Relaxed surfaces of PrRh2H7 (Cmmm)

Miller indices refer to the conventional cell with roughly a = 5.3 Å, b = 9.0 Å, c = 3.6 Å. A slab's termination, or an adsorbate's site, needn't be the most stable one. Unless it was free, the lattice is the bulk crystal's, which may come from another functional.

A (110) slab (28 H, 4 Pr and 8 Rh atoms), relaxed in r2SCAN with the first 18 atoms held:
40
Lattice="6.3844 0 0 2.3628 5.9311 0 0 0 24.6445" pbc="T T F"
H 7.01 2.589 10.833
H 5 5.555 10.833
H 0.116 0.079 10.866
Rh 5.522 1.58 10.884
H 4.49 3.044 10.866
Rh 3.511 4.545 10.884
H 4.608 0.96 12.188
H 2.597 3.926 12.188
Pr 2.235 1.515 12.322
Pr 6.608 4.481 12.322
H 6.246 2.071 12.457
H 4.235 5.036 12.457
H 3.844 0.442 13.811
Rh 5.332 1.451 13.76
H 4.354 2.952 13.779
H 1.833 3.407 13.811
Rh 3.322 4.417 13.76
H 8.727 5.918 13.779
H 3.942 0.413 7.812
H 1.842 3.509 7.812
H 6.508 2.496 8.341
H 4.727 5.122 8.341
Pr 0.053 0.036 8.519
H 2.244 1.522 9.104
Rh 3.315 0.077 9.268
Rh 1.298 3.052 9.268
H 6.702 4.544 9.294
H 4.58 1.295 9.488
H 2.898 3.776 9.488
H 5.945 2.22 15.156
H 4.263 4.701 15.156
H 2.141 1.452 15.35
Rh 7.545 2.945 15.376
Rh 5.528 5.92 15.376
H 6.599 4.475 15.541
Pr 0.043 0.029 16.126
H 4.116 0.874 16.304
H 2.336 3.501 16.304
H 7.001 2.487 16.832
H 4.901 5.583 16.832

A (110) slab with H added as an adsorbate (29 H, 4 Pr and 8 Rh atoms), relaxed in r2SCAN with the first 23 atoms held:
41
Lattice="6.3844 0 0 2.3628 5.9311 0 0 0 24.6445" pbc="T T F"
H 3.942 0.413 6.562
H 1.842 3.509 6.562
H 6.508 2.496 7.091
H 4.727 5.122 7.091
Pr 0.053 0.036 7.269
H 2.244 1.522 7.854
Rh 3.315 0.077 8.018
Rh 1.298 3.052 8.018
H 6.702 4.544 8.044
H 4.58 1.295 8.238
H 2.898 3.776 8.238
H 0.116 0.079 9.616
Rh 5.522 1.58 9.634
H 7.01 2.589 9.583
H 4.49 3.044 9.616
Rh 3.511 4.545 9.634
H 5 5.555 9.583
H 4.608 0.96 10.938
H 2.597 3.926 10.938
Pr 2.235 1.515 11.072
Pr 6.608 4.481 11.072
H 6.246 2.071 11.207
H 4.235 5.036 11.207
Rh 5.307 1.463 12.487
H 4.254 2.857 12.487
Rh 3.266 4.313 12.545
H 8.7 5.904 12.473
H 1.737 3.392 12.612
H 3.864 0.463 12.709
H 6.017 2.296 13.825
H 4.388 4.756 13.777
H 2.857 3.642 14.072
Rh 3.175 0.034 14.249
H 2.113 1.454 14.252
Rh 7.585 3.017 14.295
H 6.622 4.554 14.403
Pr 6.399 0.086 14.842
H 4.095 0.875 15.265
H 6.812 2.561 15.608
H 2 3.472 15.593
H 4.82 5.536 15.636

A (110) slab with H added as an adsorbate (29 H, 4 Pr and 8 Rh atoms), relaxed in r2SCAN with the first 23 atoms held:
41
Lattice="6.3844 0 0 2.3628 5.9311 0 0 0 24.6445" pbc="T T F"
H 3.942 0.413 6.562
H 1.842 3.509 6.562
H 6.508 2.496 7.091
H 4.727 5.122 7.091
Pr 0.053 0.036 7.269
H 2.244 1.522 7.854
Rh 3.315 0.077 8.018
Rh 1.298 3.052 8.018
H 6.702 4.544 8.044
H 4.58 1.295 8.238
H 2.898 3.776 8.238
H 0.116 0.079 9.616
Rh 5.522 1.58 9.634
H 7.01 2.589 9.583
H 4.49 3.044 9.616
Rh 3.511 4.545 9.634
H 5 5.555 9.583
H 4.608 0.96 10.938
H 2.597 3.926 10.938
Pr 2.235 1.515 11.072
Pr 6.608 4.481 11.072
H 6.246 2.071 11.207
H 4.235 5.036 11.207
H 8.689 5.89 12.402
Rh 5.252 1.443 12.462
H 4.285 2.909 12.538
Rh 3.317 4.38 12.483
H 1.788 3.461 12.639
H 4.042 0.279 12.968
H 1.834 1.263 13.417
H 5.906 2.239 13.85
H 4.209 4.778 13.915
Rh 1.185 2.77 14.108
Rh 2.925 0.295 14.356
H 6.728 4.04 14.465
Pr 8.502 5.863 14.799
H 2.335 3.327 15.055
H 3.687 1.393 15.17
H 6.133 5.247 15.282
H 7.015 2.281 15.54
H 2.072 0.225 15.697

A (110) slab with H added as an adsorbate (29 H, 4 Pr and 8 Rh atoms), relaxed in r2SCAN with the first 23 atoms held:
41
Lattice="6.3844 0 0 2.3628 5.9311 0 0 0 24.6445" pbc="T T F"
H 3.942 0.413 6.562
H 1.842 3.509 6.562
H 6.508 2.496 7.091
H 4.727 5.122 7.091
Pr 0.053 0.036 7.269
H 2.244 1.522 7.854
Rh 3.315 0.077 8.018
Rh 1.298 3.052 8.018
H 6.702 4.544 8.044
H 4.58 1.295 8.238
H 2.898 3.776 8.238
H 0.116 0.079 9.616
Rh 5.522 1.58 9.634
H 7.01 2.589 9.583
H 4.49 3.044 9.616
Rh 3.511 4.545 9.634
H 5 5.555 9.583
H 4.608 0.96 10.938
H 2.597 3.926 10.938
Pr 2.235 1.515 11.072
Pr 6.608 4.481 11.072
H 6.246 2.071 11.207
H 4.235 5.036 11.207
H 8.713 5.907 12.449
Rh 5.278 1.447 12.489
H 4.254 2.884 12.493
Rh 3.295 4.366 12.488
H 3.82 0.461 12.752
H 1.842 3.379 12.757
H 5.89 2.185 13.913
H 6.447 4.365 13.851
H 4.204 4.666 13.914
H 2.089 1.421 14.21
Rh 7.462 2.932 14.275
Rh 5.485 5.85 14.27
Pr 0.02 0.016 14.847
H 6.392 4.354 14.867
H 4.078 0.823 15.188
H 2.263 3.49 15.202
H 6.937 2.377 15.707
H 4.779 5.578 15.705

A (110) slab with CH3 added as an adsorbate (1 C, 31 H, 4 Pr and 8 Rh atoms), relaxed in r2SCAN with the first 23 atoms held:
44
Lattice="6.3844 0 0 2.3628 5.9311 0 0 0 24.6445" pbc="T T F"
H 3.942 0.413 6.562
H 1.842 3.509 6.562
H 6.508 2.496 7.091
H 4.727 5.122 7.091
Pr 0.053 0.036 7.269
H 2.244 1.522 7.854
Rh 3.315 0.077 8.018
Rh 1.298 3.052 8.018
H 6.702 4.544 8.044
H 4.58 1.295 8.238
H 2.898 3.776 8.238
H 0.116 0.079 9.616
Rh 5.522 1.58 9.634
H 7.01 2.589 9.583
H 4.49 3.044 9.616
Rh 3.511 4.545 9.634
H 5 5.555 9.583
H 4.608 0.96 10.938
H 2.597 3.926 10.938
Pr 2.235 1.515 11.072
Pr 6.608 4.481 11.072
H 6.246 2.071 11.207
H 4.235 5.036 11.207
Rh 5.294 1.447 12.475
H 4.249 2.846 12.485
Rh 3.261 4.301 12.548
H 8.678 5.888 12.477
H 3.855 0.468 12.735
H 1.74 3.398 12.674
H 6.134 2.308 13.734
H 4.427 4.788 13.728
H 2.879 3.62 14.031
Rh 3.199 0.051 14.299
H 2.133 1.468 14.347
Rh 1.22 3.027 14.381
H 6.629 4.564 14.443
Pr 0.031 0.067 14.862
H 4.123 0.888 15.32
H 6.633 2.542 15.533
H 4.854 5.543 15.682
H 3.261 3.893 16.138
C 2.209 3.58 16.224
H 2.253 2.683 16.837
H 8.013 4.314 16.806

A (110) slab with CH3 added as an adsorbate (1 C, 31 H, 4 Pr and 8 Rh atoms), relaxed in r2SCAN with the first 23 atoms held:
44
Lattice="6.3844 0 0 2.3628 5.9311 0 0 0 24.6445" pbc="T T F"
H 3.942 0.413 6.562
H 1.842 3.509 6.562
H 6.508 2.496 7.091
H 4.727 5.122 7.091
Pr 0.053 0.036 7.269
H 2.244 1.522 7.854
Rh 3.315 0.077 8.018
Rh 1.298 3.052 8.018
H 6.702 4.544 8.044
H 4.58 1.295 8.238
H 2.898 3.776 8.238
H 0.116 0.079 9.616
Rh 5.522 1.58 9.634
H 7.01 2.589 9.583
H 4.49 3.044 9.616
Rh 3.511 4.545 9.634
H 5 5.555 9.583
H 4.608 0.96 10.938
H 2.597 3.926 10.938
Pr 2.235 1.515 11.072
Pr 6.608 4.481 11.072
H 6.246 2.071 11.207
H 4.235 5.036 11.207
H 3.756 0.352 12.377
H 1.718 3.359 12.377
H 0 0.002 12.528
Rh 5.328 1.478 12.529
H 4.352 2.952 12.509
Rh 3.344 4.403 12.529
Rh 3.209 0.01 13.925
H 6.039 2.247 13.934
Rh 1.198 2.977 13.925
H 4.321 4.779 13.933
H 2.181 1.478 13.951
H 6.62 4.488 14.111
H 4.51 1.072 14.171
H 2.665 3.795 14.171
Pr 0.254 0.175 15.193
H 7.415 2.771 15.529
H 5.32 5.862 15.529
C 0.064 0.081 17.623
H 2.184 4.993 17.947
H 5.654 0.746 17.979
H 0.999 0.379 18.109

A (110) slab with CH3 added as an adsorbate (1 C, 31 H, 4 Pr and 8 Rh atoms), relaxed in r2SCAN with the first 23 atoms held:
44
Lattice="6.3844 0 0 2.3628 5.9311 0 0 0 24.6445" pbc="T T F"
H 3.942 0.413 6.562
H 1.842 3.509 6.562
H 6.508 2.496 7.091
H 4.727 5.122 7.091
Pr 0.053 0.036 7.269
H 2.244 1.522 7.854
Rh 3.315 0.077 8.018
Rh 1.298 3.052 8.018
H 6.702 4.544 8.044
H 4.58 1.295 8.238
H 2.898 3.776 8.238
H 0.116 0.079 9.616
Rh 5.522 1.58 9.634
H 7.01 2.589 9.583
H 4.49 3.044 9.616
Rh 3.511 4.545 9.634
H 5 5.555 9.583
H 4.608 0.96 10.938
H 2.597 3.926 10.938
Pr 2.235 1.515 11.072
Pr 6.608 4.481 11.072
H 6.246 2.071 11.207
H 4.235 5.036 11.207
H 8.677 5.887 12.438
Rh 5.284 1.464 12.464
H 4.24 2.877 12.527
Rh 3.265 4.346 12.491
H 3.864 0.519 12.792
H 1.795 3.383 12.758
H 5.809 2.165 13.921
H 4.05 4.617 14.004
Rh 5.372 5.777 14.087
H 1.98 1.311 14.274
Rh 7.406 2.841 14.272
H 6.431 4.333 14.349
Pr 8.493 5.863 14.831
H 3.823 0.565 15.284
H 2.142 3.403 15.264
H 6.786 2.375 15.674
H 3.514 5.896 17.336
H 2.191 4.686 17.496
H 5.852 0.511 17.662
C 2.568 5.654 17.828
H 2.756 5.596 18.897

A (110) slab (28 H, 4 Pr and 8 Rh atoms), relaxed in r2SCAN with the first 23 atoms held:
40
Lattice="6.3844 0 0 2.3628 5.9311 0 0 0 24.6445" pbc="T T F"
H 3.942 0.413 6.562
H 1.842 3.509 6.562
H 6.508 2.496 7.091
H 4.727 5.122 7.091
Pr 0.053 0.036 7.269
H 2.244 1.522 7.854
Rh 3.315 0.077 8.018
Rh 1.298 3.052 8.018
H 6.702 4.544 8.044
H 4.58 1.295 8.238
H 2.898 3.776 8.238
H 0.116 0.079 9.616
Rh 5.522 1.58 9.634
H 7.01 2.589 9.583
H 4.49 3.044 9.616
Rh 3.511 4.545 9.634
H 5 5.555 9.583
H 4.608 0.96 10.938
H 2.597 3.926 10.938
Pr 2.235 1.515 11.072
Pr 6.608 4.481 11.072
H 6.246 2.071 11.207
H 4.235 5.036 11.207
H 8.718 5.911 12.434
Rh 5.275 1.442 12.478
H 4.244 2.879 12.497
Rh 3.293 4.366 12.477
H 3.852 0.408 12.739
H 1.806 3.426 12.738
H 5.888 2.185 13.894
H 4.209 4.648 13.893
H 2.099 1.41 14.238
Rh 7.476 2.89 14.253
Rh 5.464 5.856 14.256
H 6.51 4.401 14.441
Pr 8.701 5.894 14.837
H 4.027 0.765 15.247
H 2.216 3.443 15.241
H 6.861 2.392 15.654
H 4.78 5.468 15.658
